Relaxed structures: Pm-3m KZnF3(100) on Fd-3m Ge(100)

1 cell of KZnF3(100) on 1 of Ge(100), with [001] along [011]; the film is strained by −0.8% and −0.8% in the plane and +0.9% along its normal. The learned potential PET-MAD placed the film on the substrate, for up to three pairs of terminations. DFT then relaxed up to 6 Å on each side of the interface, with the rest of the substrate held and the rest of the film rigid, and the same atoms of each slab alone.

The strained slab of Pm-3m KZnF3(100) alone (15 F, 5 K and 5 Zn atoms), relaxed in r2SCAN+rVV10:
25
Lattice="4.0008 0 0 0 4.0008 0 0 0 32" pbc="T T F"
F 2.235 1.994 6.849
F 0.234 3.995 6.848
Zn 0.234 1.995 6.933
F 0.235 1.994 8.922
K 2.236 3.995 8.86
Zn 0.236 1.994 10.949
F 2.237 1.994 10.936
F 0.236 3.994 10.936
F 0.238 1.994 12.968
K 2.239 3.994 12.968
Zn 0.238 1.994 15.003
F 2.239 1.994 15.003
F 0.238 3.994 15.003
F 0.238 1.994 17.037
K 2.239 3.994 17.037
Zn 0.238 1.994 19.072
F 2.239 1.994 19.072
F 0.238 3.994 19.072
F 0.237 1.992 21.1
K 2.236 3.99 21.068
Zn 0.234 1.993 23.145
F 2.235 1.991 23.099
F 0.235 3.993 23.099
K 2.235 3.992 24.991
F 0.233 1.992 25.149

The interface (15 F, 16 Ge, 2 H, 5 K and 5 Zn atoms), relaxed in r2SCAN+rVV10:
43
Lattice="4.0008 0 0 0 4.0008 0 0 0 56" pbc="T T F"
H 1.194 2.016 6.863
H 2.812 2.007 6.868
Ge 0.005 2.009 7.807
Ge 0.003 0.008 9.185
Ge 2.004 0.005 10.594
Ge 2.001 2.005 12.015
Ge 0 2 13.431
Ge 0 0 14.846
Ge 2 0 16.261
Ge 2 2 17.675
Ge 0 2 19.09
Ge 0 0 20.504
Ge 2 0 21.919
Ge 2 2 23.333
Ge 0.003 2 24.756
Ge 3.988 4 26.186
Ge 1.959 3.998 27.662
Ge 2.937 1.997 28.773
F 2.098 1.997 30.962
K 0.278 3.997 31.07
F 0.197 1.996 33.014
Zn 2.201 1.996 32.979
F 2.222 3.997 33
F 2.195 1.996 35.01
K 0.2 3.996 35.029
F 0.197 1.995 37.031
Zn 2.198 1.995 37.031
F 2.198 3.996 37.031
F 2.198 1.995 39.066
K 0.197 3.996 39.066
F 0.197 1.995 41.1
Zn 2.198 1.995 41.1
F 2.198 3.996 41.1
F 2.198 1.995 43.135
K 0.197 3.996 43.135
F 0.194 1.995 45.163
Zn 2.195 1.997 45.156
F 2.194 3.997 45.161
F 2.195 1.994 47.184
K 0.193 3.995 47.247
F 0.19 1.995 49.248
Zn 2.191 1.997 49.179
F 2.191 3.998 49.253

The strained slab of Pm-3m KZnF3(100) alone (15 F, 5 K and 5 Zn atoms), relaxed in r2SCAN+rVV10:
25
Lattice="4.0008 0 0 0 4.0008 0 0 0 32" pbc="T T F"
F 2.197 1.992 6.851
K 0.197 3.991 7.008
F 0.198 1.99 8.898
Zn 2.198 1.993 8.856
F 2.198 3.993 8.898
F 2.2 1.992 10.899
K 0.201 3.992 10.93
F 0.201 1.993 12.927
Zn 2.201 1.993 12.927
F 2.201 3.994 12.927
F 2.201 1.993 14.962
K 0.201 3.994 14.962
F 0.201 1.993 16.997
Zn 2.201 1.993 16.997
F 2.201 3.994 16.997
F 2.201 1.993 19.031
K 0.201 3.994 19.031
F 0.198 1.993 21.059
Zn 2.198 1.995 21.053
F 2.198 3.995 21.058
F 2.198 1.993 23.08
K 0.197 3.993 23.143
F 0.194 1.993 25.145
Zn 2.194 1.995 25.075
F 2.194 3.996 25.149
